Relaxed point defects in BaTbCuSeS2 (Pnma)

Each is one defect in a periodic cell, named by the atoms that it adds and removes. Nearby atoms may have rearranged, and its site needn't be the most stable one. Unless it was free, the lattice is the bulk crystal's, which may come from another functional.

One interstitial Tb atom (Ba12Cu12S24Se12Tb13, charge +3), loosely relaxed in r2SCAN:
73
Lattice="10.3356 0 0 0 12.1982 0 0 0 13.7048" pbc="T T T"
Ba 7.949 1.11 0.202
Ba 7.932 5.085 0.155
Ba 7.952 9.057 0.201
Ba 1.365 11.18 0.229
Se 4.339 0.908 1.42
Se 4.338 9.246 1.424
Se 4.433 5.08 1.484
S 0.53 5.081 1.728
S 0.392 1.124 1.848
S 0.394 9.039 1.849
S 7.661 3.073 2.609
S 7.661 7.093 2.613
S 7.661 11.18 2.571
Cu 2.393 1 3.018
Cu 2.477 5.08 2.984
Cu 2.396 9.158 3.017
Tb 5.081 3.073 3.402
Tb 5.082 7.088 3.403
Tb 5.085 11.18 3.473
Tb 10.215 3.12 3.558
Tb 10.215 7.043 3.559
Tb 10.148 11.18 3.677
Cu 7.622 1.013 3.869
Cu 7.634 5.083 3.912
Cu 7.623 9.146 3.878
S 2.514 7.134 4.249
S 2.514 3.025 4.252
S 2.476 11.179 4.258
S 5.688 1.029 5.153
S 5.681 5.081 5.157
S 5.688 9.133 5.155
Se 9.555 1.051 5.437
Se 9.558 9.114 5.441
Se 9.576 5.083 5.471
Ba 2.727 5.084 6.617
Ba 2.756 1.018 6.697
Ba 2.754 9.146 6.696
Ba 7.516 11.184 6.944
Ba 7.532 3.077 6.985
Ba 7.528 7.089 6.982
Se 0.801 3.05 8.398
Se 0.805 7.116 8.399
Se 0.878 11.184 8.446
S 4.615 3.082 8.495
S 4.606 7.087 8.499
S 4.642 11.186 8.518
S 7.937 1.076 9.324
S 7.939 9.089 9.314
S 7.867 5.087 9.441
Cu 2.748 3.408 9.704
Cu 2.743 6.81 9.744
Cu 2.812 11.186 9.961
Tb 5.339 1.108 10.14
Tb 5.34 9.059 10.132
Cu 8.158 11.178 10.238
Tb 0.202 1.043 10.283
Tb 0.103 5.084 10.302
Tb 5.316 5.086 10.34
Tb 0.201 9.121 10.279
Cu 7.923 3.043 10.719
Cu 7.918 7.128 10.718
S 2.702 5.086 11.229
S 2.835 9.358 11.44
S 2.834 0.789 11.456
Se 6.45 11.182 11.905
S 9.696 11.179 11.913
S 9.822 3.025 12.057
S 9.818 7.141 12.056
Se 5.941 3.01 12.17
Se 5.939 7.164 12.171
Tb 4.211 11.169 13.045
Ba 2.358 3.059 13.629
Ba 2.352 7.103 13.631

One interstitial Cu atom (Ba12Cu13S24Se12Tb12, charge +1), relaxed in r2SCAN:
73
Lattice="10.3356 0 0 0 12.1982 0 0 0 13.7048" pbc="T T T"
Ba 8.026 1.1 0.068
Ba 7.859 5.074 0.128
Ba 8.025 9.078 0.067
Cu 5.646 11.179 0.86
Se 4.451 0.992 1.534
Se 4.471 5.084 1.523
Se 4.443 9.17 1.535
S 0.584 1.018 1.646
S 0.591 5.084 1.644
S 0.584 9.149 1.645
S 7.704 3.048 2.548
S 7.702 7.122 2.547
S 7.565 11.186 2.457
Cu 2.474 0.981 3.006
Cu 2.498 5.085 2.982
Cu 2.468 9.182 3.012
Tb 5.132 3.07 3.432
Tb 10.283 3.06 3.419
Tb 5.131 7.098 3.434
Tb 10.283 7.107 3.42
Tb 10.216 11.182 3.395
Tb 5.044 11.182 3.633
Cu 7.628 1 3.822
Cu 7.675 5.089 3.846
Cu 7.627 9.173 3.818
S 2.542 3.033 4.266
S 2.542 7.129 4.265
S 2.451 11.183 4.311
S 5.759 1.04 5.233
S 5.773 5.083 5.196
S 5.761 9.125 5.231
Se 9.594 1.008 5.289
Se 9.637 5.083 5.321
Se 9.59 9.162 5.289
Ba 2.691 1.026 6.719
Ba 2.705 5.084 6.688
Ba 2.69 9.133 6.722
Ba 7.625 3.048 6.998
Ba 7.625 7.122 6.999
Ba 7.626 11.182 7.018
Se 0.674 3.049 8.339
Se 0.673 7.111 8.344
Se 0.675 11.184 8.355
S 4.549 3.054 8.502
S 4.547 7.11 8.508
S 4.554 11.184 8.526
S 7.763 1.017 9.437
S 7.762 5.082 9.417
S 7.762 9.15 9.431
Cu 2.636 3.049 9.83
Cu 2.634 7.11 9.84
Cu 2.639 11.186 9.847
Tb 0.032 1.03 10.241
Tb 0.024 5.081 10.24
Tb 0.032 9.136 10.238
Tb 5.176 1.049 10.269
Tb 5.186 5.08 10.286
Tb 5.175 9.117 10.266
Cu 7.81 3.062 10.716
Cu 7.806 7.103 10.708
Cu 7.845 11.184 10.703
S 2.599 1.022 11.133
S 2.596 5.079 11.125
S 2.598 9.145 11.135
S 9.749 3.073 12.015
S 9.743 7.091 12.012
S 9.743 11.18 12.02
Se 5.841 3.046 12.189
Se 5.841 7.122 12.188
Se 5.868 11.18 12.19
Ba 2.326 11.182 13.541
Ba 2.444 3.061 13.556
Ba 2.442 7.103 13.553

S in place of one Ba atom (Ba11Cu12S25Se12Tb12, charge -2), loosely relaxed in r2SCAN:
72
Lattice="10.3356 0 0 0 12.1982 0 0 0 13.7048" pbc="T T T"
Ba 7.808 1.021 0.101
Ba 7.877 5.05 0.137
Ba 7.856 9.168 0.152
Se 4.52 1.028 1.498
Se 4.496 5.131 1.503
Se 4.508 9.172 1.526
S 0.603 1.034 1.599
S 0.616 5.108 1.636
S 0.608 9.147 1.632
S 7.755 3.089 2.507
S 7.74 11.188 2.533
S 7.742 7.125 2.555
Cu 2.523 1.036 2.933
Cu 2.529 5.075 2.994
Cu 2.524 9.184 2.983
Tb 0.007 3.047 3.414
Tb 5.135 3.085 3.389
Tb 5.141 7.145 3.43
Tb 10.33 7.121 3.417
Tb 0.003 11.222 3.402
Tb 5.144 11.24 3.471
Cu 7.788 1.05 3.777
Cu 7.692 5.094 3.835
Cu 7.7 9.173 3.834
S 2.573 3.051 4.216
S 2.562 11.215 4.196
S 2.568 7.133 4.3
S 5.897 1.139 5.047
S 5.791 5.109 5.183
S 5.813 9.159 5.193
Se 9.687 1.045 5.286
Se 9.651 5.091 5.313
Se 9.677 9.149 5.298
Ba 2.665 4.934 6.692
Ba 2.65 9.345 6.668
Ba 7.601 3.044 6.982
Ba 7.6 7.126 6.993
Ba 7.779 11.215 6.955
S 4.801 12.123 7.323
Se 0.61 3.061 8.403
Se 0.656 7.13 8.38
Se 0.573 11.175 8.421
S 4.525 3.193 8.535
S 4.516 7.107 8.548
S 4.253 10.838 8.874
S 7.734 1.014 9.433
S 7.736 5.097 9.427
S 7.701 9.127 9.432
Cu 2.596 3.071 9.83
Cu 2.605 7.112 9.869
Tb 5.077 0.979 10.019
Cu 2.366 11.196 10.037
Tb 10.327 1.04 10.254
Tb 5.145 5.054 10.297
Tb 10.333 5.076 10.267
Tb 10.302 9.147 10.293
Tb 5.199 8.976 10.472
Cu 7.78 3.072 10.71
Cu 7.78 7.108 10.728
Cu 7.756 11.166 10.709
S 2.561 1.051 11.16
S 2.558 5.104 11.179
S 2.533 9.111 11.229
Se 5.79 2.985 12.123
S 9.68 3.058 12.066
S 9.673 7.111 12.08
S 9.66 11.183 12.071
Se 5.799 11.19 12.168
Se 5.859 7.037 12.294
Ba 2.476 3.057 13.574
Ba 2.431 7.118 13.609
Ba 2.478 11.207 13.589

S in place of one Ba atom (Ba11Cu12S25Se12Tb12, charge -4), relaxed in r2SCAN:
72
Lattice="10.3356 0 0 0 12.1982 0 0 0 13.7048" pbc="T T T"
Ba 7.864 1.013 0.097
Ba 7.875 5.111 0.163
Ba 7.876 9.12 0.156
Se 4.597 1.02 1.409
S 0.522 1.021 1.499
Se 4.566 5.146 1.497
Se 4.564 9.071 1.491
S 0.543 5.161 1.583
S 0.545 9.064 1.582
S 7.725 3.06 2.485
S 7.732 11.167 2.478
S 7.717 7.111 2.642
Cu 2.507 1.031 2.745
Cu 2.504 5.271 2.867
Cu 2.505 8.949 2.868
Tb 10.287 3.026 3.345
Tb 10.289 11.206 3.342
Tb 5.17 2.997 3.408
Tb -0.001 7.114 3.443
Tb 5.181 11.225 3.393
Tb 5.096 7.113 3.491
S 2.554 11.141 3.732
Cu 7.759 1.008 3.799
S 2.547 3.099 3.765
Cu 7.683 5.025 3.867
Cu 7.69 9.199 3.861
S 2.546 7.111 4.327
S 5.903 1.006 5.109
Se 9.689 1.016 5.249
S 5.788 5.019 5.212
S 5.795 9.206 5.207
Se 9.658 5.03 5.321
Se 9.662 9.2 5.319
S 2.77 1.048 6.586
Ba 2.701 4.063 6.609
Ba 2.707 10.259 6.588
Ba 7.639 3.017 7.039
Ba 7.618 7.113 7.023
Ba 7.644 11.216 7.037
Se 0.695 7.113 8.384
S 4.573 7.112 8.548
Se 0.523 2.995 8.585
Se 0.522 11.232 8.588
S 4.681 3.08 8.729
S 4.683 11.151 8.731
S 7.767 5.097 9.442
S 7.766 9.131 9.44
S 7.759 1.02 9.52
Cu 2.648 7.106 9.833
Cu 2.641 2.969 9.89
Cu 2.64 11.26 9.898
Tb 5.163 1.019 10.345
Tb 0.033 5.124 10.293
Tb 5.173 5.134 10.304
Tb 0.034 9.098 10.296
Tb 5.171 9.089 10.304
Tb 0 1.019 10.436
Cu 7.806 7.113 10.72
Cu 7.81 3.088 10.776
Cu 7.813 11.149 10.764
S 2.595 5.081 11.195
S 2.595 9.14 11.198
S 2.593 1.013 11.264
S 9.679 7.111 12.115
S 9.688 3.108 12.159
S 9.69 11.121 12.153
Se 5.856 3.09 12.259
Se 5.88 7.115 12.257
Se 5.857 11.141 12.251
Ba 2.467 3.089 13.649
Ba 2.453 7.108 13.561
Ba 2.468 11.141 13.653

S in place of one Ba atom (Ba11Cu12S25Se12Tb12, charge -3, atomic moments summing to 0.6 μB), relaxed in r2SCAN:
72
Lattice="10.3356 0 0 0 12.1982 0 0 0 13.7048" pbc="T T T"
Ba 7.867 1.02 0.105
Ba 7.879 5.097 0.154
Ba 7.878 9.133 0.151
Se 4.559 1.018 1.436
S 0.564 1.02 1.545
Se 4.544 5.136 1.508
Se 4.544 9.089 1.506
S 0.58 5.144 1.614
S 0.58 9.085 1.612
S 7.736 3.067 2.497
S 7.738 11.168 2.492
S 7.729 7.114 2.625
Cu 2.516 1.026 2.824
Cu 2.523 5.203 2.921
Cu 2.521 9.02 2.925
Tb 5.166 3.01 3.414
Tb 10.306 3.026 3.376
Tb 0.003 7.116 3.445
Tb 5.17 11.22 3.41
Tb 10.307 11.206 3.374
Tb 5.115 7.115 3.479
Cu 7.745 1.013 3.808
Cu 7.684 5.038 3.864
Cu 7.694 9.192 3.856
S 2.561 11.16 3.937
S 2.559 3.074 3.953
S 2.561 7.114 4.358
S 5.885 1.014 5.115
S 5.789 5.039 5.213
S 5.797 9.19 5.207
Se 9.66 1.017 5.266
Se 9.656 5.046 5.326
Se 9.66 9.186 5.326
S 2.736 1.016 6.591
Ba 2.701 9.779 6.645
Ba 2.7 4.473 6.654
Ba 7.627 3.028 7.024
Ba 7.622 7.118 7.011
Ba 7.628 11.203 7.021
Se 0.715 7.118 8.359
Se 0.556 3.03 8.521
S 4.541 7.117 8.51
Se 0.56 11.2 8.525
S 4.644 3.091 8.668
S 4.638 11.143 8.673
S 7.766 5.098 9.432
S 7.764 9.132 9.43
S 7.757 1.015 9.483
Cu 2.633 2.998 9.847
Cu 2.645 7.108 9.839
Cu 2.631 11.229 9.869
Tb 5.158 1.018 10.297
Tb 0.028 5.115 10.287
Tb 5.172 5.122 10.289
Tb 0.027 9.116 10.29
Tb 5.17 9.109 10.29
Tb 0.012 1.018 10.361
Cu 7.809 3.073 10.748
Cu 7.805 7.112 10.715
Cu 7.809 11.157 10.744
S 2.591 1.016 11.213
S 2.594 5.086 11.18
S 2.593 9.138 11.187
S 9.697 3.088 12.118
S 9.685 7.114 12.1
S 9.696 11.144 12.119
Se 5.849 3.078 12.227
Se 5.869 7.117 12.239
Se 5.85 11.157 12.227
Ba 2.464 3.078 13.614
Ba 2.455 7.113 13.567
Ba 2.465 11.15 13.618

S in place of one Tb atom (Ba12Cu12S25Se12Tb11, charge +1), relaxed in r2SCAN:
72
Lattice="10.3356 0 0 0 12.1982 0 0 0 13.7048" pbc="T T T"
Ba 7.992 1.02 0.071
Ba 7.828 5.079 0.183
Ba 7.839 9.148 0.186
Se 4.478 1.016 1.493
Se 4.486 5.083 1.506
Se 4.488 9.146 1.503
S 0.631 1.017 1.675
S 0.631 5.099 1.686
S 0.63 9.133 1.683
S 7.75 3.035 2.573
S 7.765 7.108 2.624
S 7.749 11.19 2.573
Cu 2.544 1.009 2.999
Cu 2.54 5.09 3.004
Cu 2.543 9.149 2.996
Tb 5.152 3.045 3.386
Tb 10.328 3.047 3.427
Tb 0.011 7.115 3.45
Tb 5.163 7.115 3.413
Tb 5.152 11.185 3.385
Tb 10.327 11.182 3.428
Cu 7.707 1.009 3.851
Cu 7.731 5.061 3.882
Cu 7.728 9.161 3.875
S 2.582 3.055 4.299
S 2.596 7.118 4.302
S 2.582 11.174 4.298
S 5.786 1.015 5.182
S 5.792 5.08 5.184
S 5.793 9.149 5.182
Se 9.66 1.016 5.358
Se 9.702 5.055 5.387
Se 9.699 9.176 5.383
Ba 2.787 1.013 6.643
Ba 2.762 5.116 6.683
Ba 2.768 9.113 6.687
Ba 7.553 3.072 6.915
Ba 7.55 11.158 6.913
Ba 7.635 7.119 6.977
Se 0.665 7.119 8.394
Se 0.517 2.824 8.503
S 4.52 3.026 8.494
S 4.548 7.116 8.487
S 4.522 11.206 8.493
Se 0.519 11.407 8.51
S 7.763 5.074 9.392
S 7.764 9.159 9.391
S 8.043 1.016 9.489
S 10.147 1.007 9.768
Cu 2.578 3.029 9.81
Cu 2.637 7.115 9.834
Cu 2.585 11.207 9.814
Tb 5.051 1.015 10.338
Tb 5.18 5.084 10.265
Tb 5.182 9.147 10.266
Tb 10.297 5.108 10.409
Tb 10.298 9.119 10.41
Cu 7.824 3.095 10.73
Cu 7.776 7.113 10.702
Cu 7.82 11.139 10.729
S 2.561 1.018 11.087
S 2.583 5.07 11.088
S 2.583 9.166 11.091
Se 5.844 3.036 12.148
S 9.673 3.184 12.127
S 9.658 7.115 12.098
S 9.676 11.054 12.125
Se 5.813 7.116 12.164
Se 5.845 11.194 12.153
Ba 2.383 3.044 13.533
Ba 2.384 11.186 13.529
Ba 2.455 7.114 13.562

S in place of one Tb atom (Ba12Cu12S25Se12Tb11, charge -1), loosely relaxed in r2SCAN:
72
Lattice="10.3356 0 0 0 12.1982 0 0 0 13.7048" pbc="T T T"
Ba 7.833 5.088 0.171
Ba 7.839 9.14 0.169
Se 4.49 1.015 1.528
Se 4.495 5.081 1.538
Se 4.494 9.142 1.539
S 0.635 1.014 1.668
S 0.639 5.101 1.683
S 0.64 9.127 1.685
S 7.746 3.029 2.557
S 7.749 7.114 2.611
S 7.747 11.199 2.554
Cu 2.545 1.008 3.002
Cu 2.54 5.083 3.013
Cu 2.541 9.148 3.015
Tb 5.16 3.035 3.414
Tb 10.326 3.053 3.416
Tb 5.165 7.113 3.443
Tb 10.329 7.113 3.45
Tb 5.16 11.19 3.412
Tb 10.326 11.173 3.415
Cu 7.701 1.009 3.852
Cu 7.709 5.061 3.87
Cu 7.706 9.176 3.865
S 2.583 3.049 4.306
S 2.588 7.113 4.31
S 2.582 11.177 4.309
S 5.804 1.013 5.216
S 5.805 5.062 5.213
S 5.808 9.163 5.215
Se 9.687 1.013 5.294
Se 9.672 5.067 5.344
Se 9.667 9.162 5.341
Ba 2.755 1.014 6.727
Ba 2.767 5.105 6.719
Ba 2.768 9.111 6.721
Ba 7.658 3.009 7.04
Ba 7.659 7.111 7.002
Ba 7.661 11.224 7.045
Se 0.726 3.122 8.343
Se 0.734 11.097 8.344
Se 0.678 7.111 8.4
S 4.564 3.041 8.51
S 4.575 7.113 8.511
S 4.57 11.186 8.509
S 9.881 1.013 8.938
S 7.773 5.077 9.415
S 7.775 9.15 9.413
S 7.754 1.019 9.665
Cu 2.649 7.109 9.85
Cu 2.618 3.026 9.855
Cu 2.624 11.191 9.853
Tb 5.193 5.067 10.286
Tb 5.196 9.16 10.286
Tb 5.06 1.014 10.36
Tb 10.333 5.065 10.383
Tb 0.001 9.16 10.38
Cu 7.805 7.11 10.707
Cu 7.818 3.138 10.824
Cu 7.82 11.099 10.814
S 2.54 1.009 11.075
S 2.611 5.084 11.132
S 2.612 9.138 11.136
S 9.692 7.114 12.084
Se 5.805 3.063 12.211
S 9.683 3.234 12.181
Se 5.831 7.113 12.175
S 9.688 10.998 12.17
Se 5.809 11.167 12.21
Ba 2.4 3.009 13.502
Ba 2.401 11.206 13.504
Ba 2.47 7.117 13.576
Ba 8.048 1.016 13.686

S in place of one Tb atom (Ba12Cu12S25Se12Tb11, charge -3), relaxed in r2SCAN:
72
Lattice="10.3356 0 0 0 12.1982 0 0 0 13.7048" pbc="T T T"
Ba 7.854 5.092 0.134
Ba 7.807 9.065 0.183
Se 4.498 1.022 1.513
Se 4.495 5.093 1.523
Se 4.5 9.164 1.538
S 0.671 1.029 1.635
S 0.66 5.116 1.657
S 0.686 9.149 1.693
S 7.765 3.023 2.52
S 7.766 11.216 2.511
S 7.759 7.114 2.595
Cu 2.566 1.021 2.993
Cu 2.554 5.083 3.004
Cu 2.57 9.158 3.04
Tb 5.171 3.033 3.403
Tb 0.018 3.07 3.366
Tb 5.164 7.144 3.425
Tb 0.025 7.161 3.415
Tb 0.006 11.189 3.404
Tb 5.198 11.221 3.456
Cu 7.721 0.998 3.841
Cu 7.718 5.067 3.801
Cu 7.722 9.21 3.846
S 2.593 3.049 4.298
S 2.599 7.108 4.307
S 2.599 11.202 4.305
S 5.844 1.041 5.205
S 5.809 5.111 5.157
S 5.836 9.18 5.198
Se 9.707 1.049 5.284
Se 9.705 5.136 5.261
Se 9.668 9.196 5.314
Ba 2.805 9.12 6.73
Ba 2.575 1 6.846
Ba 7.719 3.206 6.815
Ba 2.667 5.061 6.759
Ba 7.645 7.189 6.964
Ba 7.92 11.366 7.361
Se 0.645 3.103 8.301
Se 0.813 10.97 8.271
Se 0.695 7.104 8.351
S 4.501 3.053 8.497
S 4.566 7.107 8.486
S 4.618 11.183 8.533
S 7.453 1.615 9.266
S 7.729 5.2 9.344
S 7.78 9.042 9.431
Cu 2.56 3.016 9.824
Cu 2.648 7.109 9.833
Cu 2.645 11.193 9.848
S 8.825 0.418 10.24
Tb 10.333 5.018 10.235
Tb 5.166 5.059 10.25
Tb 0.066 9.149 10.298
Tb 5.207 9.145 10.273
Tb 5.026 1.015 10.352
Cu 7.813 7.086 10.725
Cu 7.763 3.417 10.802
Cu 7.858 10.74 10.968
S 2.496 0.998 11.099
S 2.592 5.092 11.11
S 2.649 9.115 11.134
S 9.717 7.07 12.048
S 9.651 3.305 12.147
Se 5.792 3.069 12.225
Se 5.808 7.09 12.179
Se 5.819 11.147 12.22
S 9.803 10.714 12.38
Ba 2.415 3.036 13.435
Ba 8.19 0.966 13.475
Ba 2.443 7.112 13.528
Ba 2.457 11.179 13.476

S in place of one Tb atom (Ba12Cu12S25Se12Tb11, charge -2, atomic moments summing to 0.7 μB), loosely relaxed in r2SCAN:
72
Lattice="10.3356 0 0 0 12.1982 0 0 0 13.7048" pbc="T T T"
Ba 7.856 5.097 0.149
Ba 7.818 9.082 0.196
Se 4.502 1.025 1.512
Se 4.495 5.098 1.528
Se 4.502 9.173 1.526
S 0.652 1.028 1.664
S 0.648 5.112 1.671
S 0.669 9.159 1.688
S 7.761 3.034 2.548
S 7.756 11.216 2.534
S 7.754 7.119 2.603
Cu 2.562 1.02 2.999
Cu 2.548 5.088 3.007
Cu 2.56 9.171 3.029
Tb 5.159 3.044 3.402
Tb 0.015 3.069 3.397
Tb 5.16 7.143 3.423
Tb 0.017 7.157 3.417
Tb 0 11.19 3.423
Tb 5.174 11.223 3.436
Cu 7.717 5.085 3.837
Cu 7.712 9.202 3.848
Cu 7.708 1.008 3.852
S 2.59 3.05 4.303
S 2.596 7.126 4.3
S 2.59 11.202 4.317
S 5.814 1.044 5.205
S 5.798 5.11 5.167
S 5.82 9.184 5.199
Se 9.685 1.034 5.316
Se 9.712 5.134 5.28
Se 9.663 9.189 5.322
Ba 2.775 9.121 6.727
Ba 2.571 1.02 6.829
Ba 7.709 3.19 6.838
Ba 2.686 5.082 6.753
Ba 7.656 7.162 6.966
Ba 7.69 11.278 7.148
Se 0.664 3.11 8.308
Se 0.769 10.99 8.338
Se 0.698 7.111 8.381
S 4.527 3.058 8.509
S 4.574 7.123 8.496
S 4.589 11.187 8.528
S 7.515 1.574 9.318
S 7.739 5.176 9.378
S 7.798 9.041 9.423
S 9.046 0.289 9.761
Cu 2.576 3.025 9.824
Cu 2.663 7.111 9.847
Cu 2.632 11.195 9.85
Tb 4.995 1.046 10.343
Tb 0.004 4.991 10.257
Tb 5.172 5.072 10.268
Tb 0.075 9.091 10.336
Tb 5.225 9.148 10.269
Cu 7.816 7.088 10.731
Cu 7.764 3.327 10.802
Cu 7.99 10.834 10.892
S 2.486 1.003 11.096
S 2.597 5.093 11.128
S 2.663 9.125 11.155
S 9.639 3.227 12.146
S 9.719 7.059 12.072
Se 5.94 11.205 12.13
Se 5.79 3.072 12.233
Se 5.816 7.112 12.183
S 9.785 10.797 12.346
Ba 2.399 3.024 13.47
Ba 2.447 11.212 13.503
Ba 8.123 0.996 13.645
Ba 2.456 7.11 13.558

S in place of one Cu atom (Ba12Cu11S25Se12Tb12, charge +3), loosely relaxed in r2SCAN:
72
Lattice="10.3356 0 0 0 12.1982 0 0 0 13.7048" pbc="T T T"
Ba 7.874 1.033 0.177
Ba 7.877 5.061 0.185
Ba 7.896 9.156 0.211
Se 4.514 1.015 1.503
Se 4.512 5.075 1.499
Se 4.534 9.141 1.519
S 0.626 1.019 1.644
S 0.629 5.075 1.64
S 0.608 9.142 1.663
S 7.754 3.047 2.609
S 7.756 7.092 2.603
S 7.756 11.204 2.607
Cu 2.544 1.022 2.971
Cu 2.544 5.073 2.97
Cu 2.546 9.153 2.961
Tb 0.012 3.048 3.411
Tb 5.152 3.046 3.401
Tb 5.172 7.115 3.417
Tb 10.329 7.111 3.44
Tb 5.171 11.175 3.418
Tb 10.331 11.178 3.437
Cu 7.71 1.009 3.886
Cu 7.71 5.087 3.883
Cu 7.71 9.148 3.88
S 2.587 7.13 4.223
S 2.587 11.167 4.23
S 2.588 3.048 4.28
S 5.779 1.03 5.218
S 5.779 5.062 5.216
S 5.784 9.146 5.185
Se 9.69 9.149 5.325
Se 9.703 1.043 5.373
Se 9.701 5.053 5.371
Ba 2.717 0.909 6.577
Ba 2.719 5.195 6.562
Ba 2.711 9.149 6.662
Ba 7.623 3.046 6.846
Ba 7.627 7.143 6.942
Ba 7.625 11.158 6.956
Se 0.653 7.109 8.349
Se 0.855 3.064 8.4
Se 0.66 11.186 8.355
S 4.569 7.114 8.488
S 4.558 11.187 8.493
S 4.214 3.066 8.702
S 7.746 5.063 9.348
S 7.738 1.038 9.362
S 7.762 9.148 9.41
Cu 2.633 7.211 9.798
Cu 2.634 11.069 9.823
S 2.554 3.114 9.949
Tb 0.007 9.151 10.247
Tb 5.189 9.153 10.241
Tb 10.256 0.87 10.337
Tb 10.225 5.232 10.325
Tb 5.248 0.857 10.385
Tb 5.285 5.243 10.373
Cu 7.801 3.048 10.676
Cu 7.788 7.134 10.712
Cu 7.786 11.174 10.709
S 2.592 5.309 11.042
S 2.581 0.757 11.103
S 2.595 9.126 11.13
S 9.769 3.057 11.938
Se 5.808 3.055 12.118
S 9.684 7.135 12.059
S 9.679 11.156 12.058
Se 5.86 7.158 12.218
Se 5.858 11.137 12.217
Ba 2.465 3.03 13.594
Ba 2.458 7.152 13.659
Ba 2.456 11.125 13.656

S in place of one Cu atom (Ba12Cu11S25Se12Tb12, charge +1), loosely relaxed in r2SCAN:
72
Lattice="10.3356 0 0 0 12.1982 0 0 0 13.7048" pbc="T T T"
Ba 7.781 1.007 0.136
Ba 7.763 5.072 0.141
Ba 7.786 9.143 0.126
Se 4.507 1.004 1.51
Se 4.5 5.074 1.503
Se 4.534 9.141 1.515
S 0.631 1.004 1.656
S 0.63 5.077 1.653
S 0.623 9.145 1.676
S 7.758 3.041 2.564
S 7.763 7.103 2.561
S 7.766 11.177 2.563
Cu 2.541 1.006 2.993
Cu 2.539 5.071 2.989
Cu 2.553 9.154 2.986
Tb 0.001 3.039 3.422
Tb 5.169 3.038 3.4
Tb 5.185 7.116 3.422
Tb 10.33 7.102 3.435
Tb 0.001 11.181 3.429
Tb 5.183 11.167 3.422
Cu 7.742 1.002 3.85
Cu 7.744 5.08 3.849
Cu 7.719 9.14 3.854
S 2.594 3.041 4.273
S 2.594 7.115 4.25
S 2.596 11.174 4.264
S 5.816 0.995 5.155
S 5.817 5.084 5.153
S 5.808 9.141 5.18
Se 9.686 9.145 5.322
Se 9.707 1.031 5.361
Se 9.708 5.052 5.357
Ba 2.828 5.101 6.634
Ba 2.822 0.993 6.673
Ba 2.651 9.147 6.673
Ba 7.582 3.034 6.913
Ba 7.648 7.118 6.963
Ba 7.645 11.175 6.982
S 4.76 3.013 8.274
Se 0.624 7.072 8.373
S 4.563 7.129 8.416
S 4.539 11.137 8.445
Se 0.641 11.208 8.375
Se 1.05 3.119 8.669
S 7.801 1.024 9.408
S 7.77 5.069 9.39
S 7.757 9.144 9.399
Cu 2.641 7.298 9.702
Cu 2.632 11.068 9.803
Tb 5.174 5.019 10.124
Tb 5.165 1.01 10.167
Tb 5.18 9.136 10.244
Tb 10.332 9.143 10.255
Tb 10.316 0.9 10.415
Tb 10.215 5.175 10.425
S 2.395 3.368 10.503
Cu 7.761 3.039 10.7
Cu 7.767 7.117 10.701
Cu 7.79 11.188 10.7
S 2.598 0.751 11.141
S 2.579 5.462 11.093
S 2.579 9.118 11.127
S 9.618 3.045 12.09
Se 5.726 3.052 12.098
Se 5.781 7.061 12.106
S 9.647 7.155 12.091
S 9.667 11.132 12.089
Se 5.808 11.188 12.122
Ba 2.417 3.007 13.625
Ba 2.469 11.135 13.608
Ba 2.443 7.167 13.69

Se in place of one Ba atom (Ba11Cu12S24Se13Tb12, charge +2), relaxed in r2SCAN:
72
Lattice="10.3356 0 0 0 12.1982 0 0 0 13.7048" pbc="T T T"
Ba 7.856 1.015 0.136
Ba 7.821 5.073 0.19
Ba 7.823 9.149 0.189
Se 4.521 1.01 1.558
S 0.654 5.11 1.641
Se 4.499 5.061 1.56
S 0.651 9.112 1.637
Se 4.51 9.155 1.554
S 0.623 1.01 1.656
S 7.755 3.043 2.585
S 7.752 7.108 2.601
S 7.761 11.182 2.594
Cu 2.535 1.007 2.998
Cu 2.538 5.029 3.031
Cu 2.545 9.182 3.02
Tb 0.043 3.121 3.339
Tb 0.05 11.092 3.338
Tb 5.159 7.108 3.443
Tb 5.114 3.042 3.473
Tb 10.332 7.11 3.472
Tb 5.112 11.174 3.47
Cu 7.555 1.011 3.655
Cu 7.714 5.073 3.887
Cu 7.714 9.15 3.883
S 2.536 2.99 4.325
S 2.585 7.113 4.303
S 2.544 11.224 4.314
S 5.902 1.008 5.189
S 5.79 5.087 5.203
S 5.793 9.131 5.202
Se 9.681 5.031 5.346
Se 9.677 9.188 5.348
Se 9.562 1.01 5.353
Ba 2.822 5.011 6.696
Ba 2.819 9.209 6.698
Se 1.278 1.027 6.757
Ba 7.463 3.098 7.022
Ba 7.674 7.107 6.984
Ba 7.465 11.127 7.026
Se 0.728 2.892 8.267
Se 0.717 11.334 8.257
Se 0.688 7.109 8.382
S 4.587 3.069 8.545
S 4.579 7.113 8.525
S 4.591 11.152 8.54
S 7.818 1.014 9.418
S 7.809 5.095 9.441
S 7.806 9.129 9.439
Cu 2.629 3.03 9.782
Cu 2.655 7.107 9.839
Cu 2.624 11.192 9.768
Tb 5.189 1.01 10.233
Tb 5.204 5.073 10.282
Tb 5.203 9.15 10.279
Tb 10.321 1.012 10.448
Tb 10.328 5.18 10.369
Tb 10.328 9.049 10.361
Cu 7.845 3.043 10.711
Cu 7.796 7.11 10.749
Cu 7.837 11.187 10.709
S 2.596 1.004 11.106
S 2.584 5.038 11.078
S 2.586 9.187 11.076
S 9.745 3.083 12.06
S 9.72 7.114 12.09
S 9.74 11.139 12.056
Se 5.868 3.037 12.176
Se 5.838 7.115 12.211
Se 5.862 11.181 12.177
Ba 2.523 3.028 13.58
Ba 2.533 7.112 13.575
Ba 2.522 11.185 13.579
